Relaxed structures from a DFT study of these cases:
- an O vacancy with added H near the interface of amorphous Al2O3 on β-Ga2O3(-201)
- an O vacancy near the interface of amorphous Al2O3 on β-Ga2O3(-201)

They can include metastable forms and reference structures, such as a clean host or a free molecule. Learned potentials proposed many of the starting structures, and made any amorphous part.

A periodic cell (Al48Ga60HO162, net moment 1 μB), relaxed in r2SCAN:
271
Lattice="10.5862 0 0 0.3246 10.5813 0 0 0 25.3893" pbc="T T T"
Al 0.457 9.935 0.021
Ga 5.967 8.684 0.115
Ga 3.676 6.659 0.205
Ga 9.875 2.255 0.336
Ga 7.825 0.146 0.408
Ga 1.687 4.236 0.435
O 3.376 4.858 0.805
O 5.445 6.944 0.771
O 7.601 9.079 1.024
O 0.979 2.672 1.074
O 6.203 4.021 1.142
O 0.395 5.518 1.057
O 8.385 6.137 1.145
O 4.76 9.955 1.087
O 9.587 0.472 1.167
O 6.649 1.436 1.248
O 3.876 1.912 1.223
O 2.606 7.695 1.266
O 10.484 8.496 1.296
O 1.844 10.432 1.302
O 8.809 3.387 1.393
Ga 6.455 5.885 2.004
Ga 4.338 3.763 2.07
Ga 2.075 1.604 2.221
Ga 1.036 7.188 2.23
Ga 8.688 8.027 2.175
Ga 3.21 9.277 2.152
Ga 5.064 0.793 2.404
Ga 7.267 2.9 2.466
Ga 9.38 4.949 2.461
Ga 10.839 10.116 2.621
O 2.76 3.214 3.148
O 4.939 5.309 3.113
O 7.118 7.361 3.142
O 9.892 6.717 3.247
O 3.315 0.388 3.287
O 5.501 2.527 3.315
O 7.664 4.641 3.339
O 2.068 6.034 3.414
O 4.283 8.193 3.404
O 1.489 8.832 3.392
O 9.254 9.451 3.444
O 0.625 1.081 3.478
O 6.448 10.261 3.501
O 8.319 1.772 3.592
O 10.516 3.936 3.563
Ga 3.783 6.497 3.939
Ga 5.984 8.536 4.003
Ga 7.788 0.105 4.144
Ga 10.005 2.271 4.139
Ga 1.658 4.361 4.06
Ga 3.196 0.53 5.143
Ga 9.749 6.881 5.119
Ga 5.366 2.661 5.17
Ga 7.55 4.784 5.183
Ga 1.384 8.954 5.23
O 4.892 0.977 5.727
O 7.059 3.101 5.743
O 9.249 5.213 5.74
O 0.841 7.286 5.741
O 3.658 6.617 5.849
O 3.062 9.445 5.752
O 2.055 1.724 5.949
O 4.21 3.85 5.923
O 1.478 4.494 5.928
O 6.404 5.979 5.927
O 8.604 8.067 5.931
O 5.859 8.728 5.89
O 7.682 0.278 5.992
O 9.856 2.4 5.995
O 10.793 10.171 5.957
Ga 4.838 5.401 6.908
Ga 1.892 6.236 6.945
Ga 7.046 7.51 6.934
Ga 4.101 8.363 6.928
Ga 0.511 1.132 6.958
Ga 8.1 2.035 6.969
Ga 2.664 3.264 6.952
Ga 10.276 4.147 6.992
Ga 9.24 9.585 6.958
Ga 6.255 10.499 6.976
O 9.33 0.768 7.981
O 6.563 1.478 8.037
O 0.9 2.902 7.992
O 3.098 5.025 7.972
O 0.344 5.659 8.014
O 5.281 7.138 7.96
O 2.539 7.772 7.956
O 7.464 9.253 7.986
O 4.72 9.9 7.988
O 8.697 3.557 8.053
O 1.529 0.069 8.226
O 3.689 2.199 8.204
O 5.865 4.353 8.198
O 8.083 6.466 8.209
O 10.272 8.542 8.228
Ga 3.232 0.506 8.764
Ga 5.358 2.677 8.752
Ga 7.549 4.819 8.766
Ga 9.784 6.862 8.795
Ga 1.401 8.948 8.77
H 7.78 2.435 9.699
Ga 9.356 0.755 9.812
Ga 0.79 3.061 9.846
Ga 2.98 5.163 9.834
Ga 5.168 7.263 9.819
Ga 7.34 9.373 9.842
O 0.352 1.362 10.436
O 2.494 3.481 10.407
O 4.671 5.597 10.426
O 6.857 7.692 10.423
O 9.04 9.771 10.444
O 8.101 2.059 10.535
O 5.869 0.001 10.627
O 3.137 0.647 10.635
O 5.333 2.775 10.642
O 10.219 4.244 10.649
O 4.004 8.444 10.607
O 1.259 9.094 10.639
O 7.476 4.868 10.661
O 1.833 6.35 10.654
O 9.664 6.984 10.673
Ga 4.642 9.968 11.613
Ga 1.383 0.271 11.652
Ga 6.405 1.518 11.715
Ga 3.52 2.421 11.659
Ga 8.698 3.761 11.745
Ga 5.697 4.541 11.681
Ga 0.286 5.777 11.676
Ga 7.886 6.659 11.703
Ga 2.468 7.872 11.657
Ga 10.101 8.716 11.691
O 10.719 10.281 12.638
O 4.727 1.183 12.73
O 1.998 1.809 12.659
O 6.964 3.269 12.715
O 4.146 3.955 12.662
O 6.335 6.059 12.701
O 8.534 8.174 12.687
O 2.888 9.605 12.675
O 7.543 0.459 12.801
O 9.715 2.567 12.799
O 9.116 5.423 12.788
O 0.694 7.529 12.794
O 5.688 8.916 12.831
O 1.304 4.683 12.854
O 3.471 6.846 12.945
Ga 9.236 0.894 13.362
Ga 0.823 3.004 13.387
Ga 7.371 9.365 13.411
Ga 2.979 5.15 13.455
Ga 5.17 7.271 13.462
Al 2.793 9.731 14.446
Al 4.66 1.212 14.536
Al 6.89 3.379 14.53
Al 9.14 5.505 14.615
Al 0.568 7.643 14.611
O 4.45 10.151 14.941
O 6.298 1.758 14.983
O 1.294 0.25 15.144
O 8.549 3.875 15.059
O 0.191 5.976 15.119
O 9.084 0.986 15.188
O 0.728 2.918 15.213
O 5.672 4.529 15.2
O 2.169 8.236 15.167
O 7.265 9.505 15.25
O 2.885 5.052 15.265
O 8.011 6.684 15.32
O 5.336 7.376 15.31
O 3.521 2.313 15.36
O 9.987 8.758 15.399
Al 6.431 6.072 15.919
Al 1.849 1.72 16.012
Al 7.302 0.681 16.117
Al 4.062 3.9 16.1
Al 9.64 2.738 16.213
Al 5.561 9.058 16.163
Al 10.499 10.357 16.178
Al 1.36 5.16 16.448
Al 8.459 8.3 16.429
O 5.638 0.141 17.049
O 7.966 2.269 17.05
Al 2.341 8.313 16.977
O 0.107 1.382 17.122
O 10.474 4.179 17.181
O 8.72 10.208 17.234
O 1.502 6.784 17.342
O 6.747 8.091 17.334
O 3.95 9.053 17.257
O 2.643 4.171 17.428
O 6.928 5.25 17.391
O 2.602 1.04 17.546
O 1.038 9.465 17.452
O 5.091 3.516 17.659
O 9.308 7.191 17.7
Al 4.09 0.146 17.915
Al 6.971 3.404 18.089
Al 1.074 0.434 18.29
Al 8.209 5.941 18.363
Al 3.806 4.112 18.722
Al 0.324 7.418 18.689
Al 7.792 0.532 18.822
Al 10.216 4.1 18.916
O 8.462 4.25 18.98
Al 6.622 8.269 19.112
O 6.623 1.909 19.159
O 10.701 5.743 19.55
O 2.101 7.905 19.61
O 4.367 0.44 19.661
O 4.17 5.561 19.651
O 7.477 6.803 19.717
O 4.918 8.338 19.704
O 7.542 9.63 19.703
O 0.466 2.867 19.849
O 9.147 0.686 19.881
O 10.296 8.582 19.917
O 1.169 0.168 19.956
O 3.484 2.933 19.995
Al 3.603 7.173 20.109
Al 5.212 2.062 20.273
Al 1.937 3.064 20.818
Al 1.227 9.098 20.849
Al 4.409 9.71 20.792
Al 10.527 1.271 20.902
Al 9.054 9.601 20.867
O 5.812 3.717 20.956
Al 5.027 5.295 21.332
Al 0.324 5.817 21.301
Al 7.983 6.494 21.393
O 1.662 4.656 21.663
O 9.237 5.235 21.827
O 4.084 6.857 21.792
O 2.911 9.42 21.762
O 8.64 8.031 21.921
O 10.597 10.235 21.915
O 5.393 1.47 21.967
O 1.568 1.819 21.951
O 0.903 7.325 21.989
O 6.404 6.235 22.07
O 5.545 9.312 22.073
O 9.493 2.207 22.226
O 8.141 10.552 22.305
Al 6.158 0.065 22.739
Al 5.605 3.131 22.755
O 4.286 4.402 22.754
Al 5.479 7.639 22.821
Al 8.888 3.732 22.888
Al 9.255 0.646 23.211
Al 2.646 4.755 23.166
O 7.19 3.7 23.479
Al 3.098 9.407 23.554
Al 1.734 1.716 23.676
Al 0.976 7.369 23.725
Al 8.622 8.285 23.673
O 6.913 7.958 23.985
O 3.053 0.528 24.092
O 2.059 3.402 24.144
O 2.189 6.131 24.201
O 9.863 7.036 24.227
O 4.263 8.157 24.177
O 0.233 1.023 24.35
O 1.519 8.951 24.252
O 5.269 2.415 24.398
O 9.753 4.143 24.395
O 9.407 9.725 24.394
O 6.197 10.495 24.491
O 8.257 1.668 24.662
Al 4.487 0.968 25.137
Al 6.818 2.879 25.138
Al 9.58 5.653 25.285

A periodic cell (Al48Ga60HO162, charge -1), relaxed in r2SCAN:
271
Lattice="10.5862 0 0 0.3246 10.5813 0 0 0 25.3893" pbc="T T T"
Al 0.463 9.928 0.02
Ga 5.97 8.677 0.113
Ga 3.68 6.649 0.208
Ga 9.879 2.247 0.336
Ga 7.83 0.139 0.408
Ga 1.692 4.226 0.443
O 3.385 4.846 0.793
O 5.451 6.935 0.759
O 0.406 5.51 1.047
O 7.608 9.07 1.017
O 0.985 2.657 1.065
O 6.21 4.012 1.138
O 8.39 6.121 1.137
O 4.768 9.948 1.079
O 9.591 0.465 1.163
O 6.657 1.429 1.242
O 3.884 1.903 1.218
O 2.606 7.692 1.255
O 10.489 8.493 1.289
O 1.849 10.423 1.291
O 8.809 3.377 1.384
Ga 6.458 5.872 1.998
Ga 4.343 3.755 2.069
Ga 2.083 1.593 2.216
Ga 1.041 7.182 2.232
Ga 8.694 8.018 2.171
Ga 3.212 9.268 2.151
Ga 5.07 0.783 2.406
Ga 7.273 2.889 2.47
Ga 9.377 4.944 2.468
Ga 10.842 10.105 2.619
O 2.764 3.207 3.135
O 4.941 5.302 3.103
O 7.127 7.346 3.125
O 9.895 6.714 3.238
O 3.322 0.376 3.28
O 5.508 2.516 3.315
O 7.667 4.62 3.348
O 2.076 6.028 3.404
O 4.288 8.182 3.39
O 1.492 8.827 3.39
O 9.257 9.443 3.445
O 0.636 1.067 3.468
O 10.527 3.925 3.546
O 6.456 10.251 3.506
O 8.326 1.763 3.6
Ga 3.788 6.489 3.945
Ga 5.992 8.516 3.986
Ga 10.022 2.26 4.129
Ga 1.665 4.356 4.057
Ga 7.796 0.096 4.162
Ga 3.185 0.524 5.139
Ga 9.74 6.892 5.118
Ga 5.361 2.659 5.169
Ga 7.555 4.761 5.201
Ga 1.367 8.961 5.236
O 4.887 0.972 5.733
O 9.259 5.211 5.723
O 0.837 7.285 5.738
O 3.056 9.437 5.745
O 7.05 3.076 5.788
O 2.05 1.724 5.939
O 4.21 3.854 5.92
O 1.479 4.5 5.924
O 6.402 5.971 5.916
O 3.654 6.619 5.856
O 8.595 8.074 5.946
O 5.858 8.699 5.878
O 7.649 0.295 6.018
O 9.88 2.39 5.981
O 10.773 10.177 5.978
Ga 2.656 3.267 6.942
Ga 4.839 5.405 6.908
Ga 4.072 8.345 6.943
Ga 6.219 10.387 6.876
Ga 0.518 1.132 6.978
Ga 8.178 2.046 6.954
Ga 10.293 4.163 6.987
Ga 1.89 6.241 6.954
Ga 7.056 7.47 6.953
Ga 9.232 9.586 7.003
O 9.282 0.783 8.02
O 0.91 2.898 7.987
O 8.732 3.569 8.008
O 3.109 5.023 7.982
O 0.358 5.659 8.021
O 5.284 7.135 7.966
O 2.525 7.772 7.973
O 7.454 9.26 8.003
O 4.714 9.89 7.968
O 6.483 1.495 8.117
O 1.534 0.067 8.225
O 3.682 2.198 8.187
O 5.892 4.368 8.191
O 8.088 6.431 8.225
O 10.267 8.528 8.238
Ga 3.24 0.5 8.764
Ga 5.253 2.809 8.84
Ga 7.589 4.762 8.813
Ga 9.786 6.846 8.811
Ga 1.384 8.958 8.789
H 6.758 1.057 8.942
Ga 0.804 3.052 9.845
Ga 2.969 5.173 9.85
Ga 5.174 7.246 9.832
Ga 9.245 0.891 9.89
Ga 7.386 9.308 9.882
O 0.34 1.363 10.433
O 2.505 3.478 10.415
O 4.671 5.582 10.446
O 9.068 9.79 10.447
O 6.865 7.654 10.451
O 5.912 0.011 10.582
O 3.145 0.648 10.634
O 8.038 2.089 10.626
O 10.223 4.235 10.64
O 4.023 8.445 10.62
O 5.287 2.791 10.688
O 7.471 4.881 10.689
O 1.826 6.351 10.678
O 9.669 6.985 10.684
O 1.269 9.096 10.655
Ga 1.375 0.275 11.646
Ga 4.665 9.991 11.607
Ga 6.494 1.536 11.685
Ga 3.531 2.422 11.687
Ga 8.675 3.647 11.651
Ga 5.699 4.542 11.735
Ga 0.266 5.761 11.692
Ga 7.906 6.617 11.734
Ga 2.472 7.879 11.665
Ga 10.107 8.724 11.694
O 4.753 1.169 12.721
O 2.003 1.804 12.672
O 6.937 3.286 12.75
O 4.137 3.956 12.706
O 6.337 6.062 12.742
O 8.542 8.163 12.695
O 2.895 9.612 12.679
O 10.728 10.282 12.66
O 9.716 2.58 12.844
O 9.126 5.405 12.791
O 0.696 7.533 12.805
O 5.696 8.925 12.831
O 7.532 0.446 12.859
O 1.304 4.683 12.869
O 3.47 6.855 12.961
Ga 9.234 0.897 13.361
Ga 0.827 3.003 13.396
Ga 7.381 9.348 13.425
Ga 2.971 5.161 13.469
Ga 5.169 7.284 13.466
Al 2.799 9.732 14.444
Al 4.675 1.208 14.523
Al 6.893 3.378 14.544
Al 9.145 5.491 14.607
Al 0.57 7.64 14.61
O 6.301 1.758 15.013
O 4.458 10.152 14.953
O 8.548 3.871 15.093
O 0.194 5.972 15.131
O 1.304 0.245 15.16
O 9.092 0.986 15.2
O 0.744 2.92 15.23
O 5.672 4.525 15.221
O 2.172 8.236 15.17
O 2.887 5.056 15.281
O 8.021 6.674 15.33
O 5.34 7.377 15.319
O 7.271 9.49 15.268
O 3.534 2.307 15.364
O 9.994 8.754 15.409
Al 6.436 6.069 15.922
Al 1.864 1.719 16.015
Al 7.315 0.67 16.118
Al 4.069 3.896 16.1
Al 9.647 2.728 16.219
Al 5.569 9.053 16.17
Al 10.508 10.354 16.18
Al 1.362 5.152 16.449
Al 8.465 8.292 16.43
Al 2.347 8.308 16.973
O 5.652 0.126 17.07
O 0.114 1.375 17.134
O 7.979 2.249 17.082
O 10.478 4.175 17.192
O 8.731 10.198 17.24
O 6.755 8.078 17.343
O 3.955 9.047 17.265
O 2.645 4.159 17.436
O 6.928 5.245 17.401
O 1.512 6.778 17.35
O 1.045 9.455 17.46
O 2.611 1.036 17.553
O 5.095 3.506 17.67
O 9.315 7.187 17.707
Al 4.098 0.139 17.917
Al 6.975 3.4 18.097
Al 1.083 0.426 18.291
Al 8.211 5.94 18.364
Al 3.809 4.105 18.725
Al 0.332 7.417 18.689
Al 7.8 0.539 18.813
Al 10.218 4.1 18.922
O 8.465 4.252 18.99
Al 6.631 8.27 19.114
O 6.626 1.908 19.173
O 10.71 5.741 19.556
O 2.107 7.902 19.619
O 4.369 0.437 19.665
O 4.174 5.555 19.653
O 7.483 6.804 19.721
O 4.925 8.334 19.705
O 7.549 9.633 19.702
O 9.153 0.685 19.88
O 0.468 2.867 19.857
O 10.301 8.581 19.918
O 1.175 0.165 19.958
O 3.487 2.93 20.004
Al 3.611 7.17 20.108
Al 5.214 2.059 20.276
Al 1.94 3.062 20.823
Al 4.414 9.706 20.793
Al 10.532 1.268 20.901
Al 1.231 9.095 20.852
Al 9.058 9.602 20.863
O 5.815 3.714 20.96
Al 5.032 5.292 21.334
Al 0.33 5.816 21.304
Al 7.989 6.492 21.394
O 1.668 4.654 21.667
O 9.242 5.233 21.827
O 4.092 6.855 21.791
O 2.918 9.418 21.764
O 8.646 8.029 21.921
O 10.602 10.233 21.914
O 5.396 1.468 21.969
O 1.573 1.815 21.954
O 0.906 7.324 21.991
O 6.41 6.231 22.071
O 5.557 9.307 22.067
O 9.498 2.204 22.223
O 8.147 10.554 22.299
Al 6.165 0.062 22.736
Al 5.61 3.127 22.759
O 4.291 4.399 22.756
Al 5.486 7.638 22.821
Al 8.893 3.727 22.886
Al 9.26 0.642 23.211
Al 2.652 4.749 23.171
O 7.196 3.695 23.477
Al 3.104 9.405 23.555
Al 1.74 1.71 23.679
Al 0.981 7.364 23.728
Al 8.629 8.277 23.675
O 6.92 7.953 23.981
O 3.06 0.525 24.09
O 2.065 3.396 24.144
O 2.198 6.131 24.193
O 9.868 7.027 24.225
O 4.272 8.159 24.169
O 1.524 8.948 24.246
O 0.238 1.016 24.344
O 5.278 2.408 24.398
O 9.76 4.136 24.388
O 9.414 9.717 24.387
O 6.205 10.49 24.485
O 8.263 1.659 24.654
Al 4.497 0.96 25.138
Al 6.827 2.871 25.142
Al 9.589 5.641 25.284

A periodic cell (Al48Ga60HO162, charge +1), relaxed in r2SCAN:
271
Lattice="10.5862 0 0 0.3246 10.5813 0 0 0 25.3893" pbc="T T T"
Al 0.455 9.937 0.018
Ga 5.968 8.679 0.119
Ga 3.676 6.662 0.206
Ga 9.875 2.257 0.334
Ga 7.821 0.139 0.406
Ga 1.681 4.245 0.424
O 3.368 4.861 0.826
O 5.443 6.945 0.797
O 0.975 2.685 1.088
O 6.209 4.021 1.142
O 0.386 5.518 1.083
O 7.592 9.08 1.055
O 4.761 9.947 1.104
O 9.583 0.467 1.182
O 3.872 1.913 1.223
O 8.383 6.137 1.165
O 6.647 1.423 1.268
O 2.608 7.685 1.29
O 10.479 8.487 1.316
O 1.837 10.427 1.303
O 8.824 3.381 1.416
Ga 6.458 5.874 2.007
Ga 4.335 3.761 2.066
Ga 3.206 9.276 2.147
Ga 2.071 1.603 2.202
Ga 1.036 7.181 2.245
Ga 8.691 8.014 2.172
Ga 5.065 0.791 2.396
Ga 7.274 2.888 2.457
Ga 9.392 4.941 2.47
Ga 10.835 10.107 2.619
O 4.939 5.302 3.129
O 2.766 3.199 3.175
O 7.129 7.348 3.172
O 3.298 0.382 3.265
O 5.497 2.538 3.3
O 7.666 4.627 3.339
O 9.884 6.715 3.272
O 2.066 6.032 3.443
O 4.28 8.193 3.428
O 1.483 8.831 3.404
O 0.633 1.067 3.492
O 9.261 9.428 3.479
O 6.441 10.269 3.526
O 8.321 1.766 3.608
O 10.516 3.933 3.59
Ga 3.784 6.493 3.947
Ga 5.987 8.537 3.973
Ga 7.797 0.098 4.141
Ga 10.013 2.258 4.143
Ga 1.661 4.353 4.073
Ga 3.101 0.552 5.098
Ga 5.329 2.703 5.135
Ga 9.726 6.904 5.133
Ga 7.555 4.737 5.173
Ga 1.369 8.962 5.237
O 4.809 1.015 5.631
O 7.032 3.071 5.737
O 9.224 5.237 5.742
O 3.054 9.453 5.738
O 0.814 7.304 5.758
O 4.176 3.863 5.92
O 1.469 4.507 5.943
O 6.358 5.914 5.885
O 3.656 6.629 5.868
O 5.9 8.718 5.901
O 7.645 0.235 5.996
O 2.016 1.744 5.956
O 9.842 2.402 5.995
O 8.578 8.069 6.029
O 10.786 10.188 5.976
Ga 6.128 10.516 6.774
Ga 4.809 5.371 6.939
Ga 7.01 7.373 6.863
Ga 4.065 8.355 6.936
Ga 0.49 1.157 7.002
Ga 8.097 2.054 6.987
Ga 2.653 3.263 6.98
Ga 10.272 4.162 6.984
Ga 1.872 6.244 6.958
Ga 9.268 9.613 6.989
O 4.714 9.913 7.92
O 9.311 0.807 8.011
O 6.52 1.422 7.962
O 0.904 2.916 7.998
O 8.701 3.598 7.996
O 3.094 5.038 7.986
O 0.321 5.679 8.004
O 5.304 7.149 7.951
O 2.519 7.786 7.961
O 1.542 0.068 8.211
O 3.726 2.19 8.182
O 5.883 4.317 8.188
O 8.043 6.467 8.213
O 10.264 8.545 8.235
O 7.54 9.558 8.22
H 7.451 10.557 8.337
Ga 3.241 0.509 8.759
Ga 5.397 2.646 8.793
Ga 7.557 4.781 8.808
Ga 9.757 6.868 8.801
Ga 1.382 8.97 8.791
Ga 5.181 7.268 9.83
Ga 9.23 0.924 9.884
Ga 0.804 3.056 9.863
Ga 2.991 5.164 9.863
Ga 7.405 9.328 10.133
O 0.34 1.361 10.405
O 2.512 3.473 10.387
O 4.693 5.596 10.408
O 6.883 7.633 10.427
O 9.117 9.821 10.478
O 5.877 0.007 10.65
O 3.141 0.646 10.617
O 8.04 2.111 10.618
O 5.305 2.776 10.648
O 10.221 4.246 10.622
O 4.029 8.462 10.597
O 1.283 9.096 10.646
O 7.478 4.888 10.67
O 1.837 6.354 10.654
O 9.674 6.992 10.663
Ga 1.374 0.29 11.643
Ga 6.49 1.554 11.684
Ga 3.542 2.424 11.664
Ga 8.679 3.651 11.653
Ga 5.705 4.541 11.707
Ga 0.273 5.768 11.681
Ga 7.912 6.606 11.745
Ga 2.485 7.878 11.656
Ga 10.134 8.733 11.714
Ga 4.643 10.003 11.652
O 2 1.823 12.634
O 4.135 3.974 12.65
O 8.52 8.195 12.642
O 4.737 1.187 12.722
O 6.938 3.295 12.732
O 6.333 6.063 12.713
O 2.901 9.616 12.669
O 10.747 10.293 12.663
O 7.543 0.444 12.836
O 9.729 2.577 12.819
O 1.314 4.682 12.839
O 9.131 5.414 12.774
O 0.698 7.533 12.794
O 5.709 8.909 12.818
O 3.481 6.851 12.933
Ga 9.239 0.903 13.365
Ga 0.832 3.01 13.398
Ga 2.975 5.161 13.462
Ga 5.174 7.277 13.473
Ga 7.378 9.361 13.45
Al 2.803 9.738 14.447
Al 4.674 1.215 14.532
Al 6.894 3.383 14.541
Al 9.148 5.495 14.607
Al 0.575 7.642 14.618
O 4.466 10.15 14.934
O 6.307 1.759 14.992
O 1.31 0.258 15.145
O 8.555 3.873 15.066
O 0.2 5.971 15.112
O 9.094 0.987 15.194
O 0.746 2.928 15.221
O 5.673 4.534 15.204
O 2.178 8.239 15.162
O 2.89 5.057 15.265
O 8.019 6.684 15.306
O 5.341 7.379 15.313
O 7.273 9.496 15.273
O 3.532 2.316 15.355
O 9.992 8.76 15.397
Al 6.442 6.075 15.923
Al 1.863 1.726 16.018
Al 7.311 0.686 16.128
Al 4.071 3.902 16.101
Al 9.646 2.737 16.218
Al 5.566 9.057 16.176
Al 10.508 10.36 16.181
Al 1.363 5.155 16.45
Al 8.467 8.3 16.439
Al 2.348 8.313 16.975
O 5.646 0.139 17.059
O 0.117 1.383 17.125
O 7.974 2.267 17.059
O 10.477 4.18 17.185
O 8.728 10.206 17.242
O 1.506 6.785 17.34
O 6.75 8.08 17.34
O 3.957 9.055 17.26
O 2.65 4.168 17.426
O 6.94 5.246 17.389
O 1.047 9.465 17.451
O 2.612 1.043 17.551
O 5.097 3.517 17.663
O 9.314 7.189 17.702
Al 4.098 0.148 17.922
Al 6.976 3.403 18.093
Al 1.084 0.434 18.29
Al 8.216 5.937 18.365
Al 3.81 4.11 18.723
Al 0.33 7.414 18.691
Al 7.791 0.529 18.829
Al 10.216 4.096 18.919
O 8.464 4.248 18.99
Al 6.623 8.261 19.116
O 6.624 1.907 19.165
O 10.704 5.739 19.553
O 2.102 7.901 19.618
O 4.369 0.436 19.671
O 4.171 5.556 19.66
O 7.48 6.797 19.721
O 4.921 8.331 19.717
O 7.54 9.624 19.712
O 9.14 0.68 19.897
O 0.464 2.862 19.856
O 10.298 8.577 19.922
O 1.166 0.166 19.958
O 3.487 2.93 19.999
Al 3.604 7.168 20.115
Al 5.214 2.057 20.276
Al 1.94 3.058 20.816
Al 1.229 9.098 20.847
Al 4.408 9.705 20.797
Al 10.527 1.268 20.902
Al 9.055 9.594 20.866
O 5.813 3.713 20.965
Al 5.028 5.292 21.335
Al 0.327 5.812 21.301
Al 7.985 6.486 21.393
O 1.663 4.649 21.667
O 9.243 5.232 21.839
O 4.081 6.852 21.804
O 2.908 9.416 21.768
O 8.641 8.024 21.924
O 10.598 10.231 21.926
O 5.397 1.468 21.976
O 1.57 1.815 21.954
O 0.905 7.315 21.999
O 6.406 6.232 22.076
O 5.533 9.309 22.095
O 9.495 2.204 22.24
O 8.14 10.537 22.324
Al 6.156 0.061 22.745
Al 5.607 3.131 22.752
O 4.29 4.403 22.766
Al 5.479 7.631 22.825
Al 8.893 3.733 22.892
Al 9.258 0.639 23.208
Al 2.647 4.752 23.164
O 7.193 3.702 23.483
Al 3.098 9.399 23.555
Al 1.735 1.711 23.674
Al 0.972 7.362 23.73
Al 8.62 8.287 23.668
O 6.913 7.955 23.998
O 3.05 0.52 24.101
O 2.061 3.398 24.15
O 2.179 6.115 24.224
O 9.86 7.039 24.243
O 4.26 8.143 24.196
O 1.52 8.942 24.266
O 0.233 1.023 24.362
O 5.27 2.416 24.403
O 9.751 4.139 24.415
O 9.403 9.723 24.41
O 6.201 10.494 24.507
O 8.253 1.672 24.681
Al 4.485 0.973 25.129
Al 6.819 2.886 25.127
Al 9.575 5.656 25.294
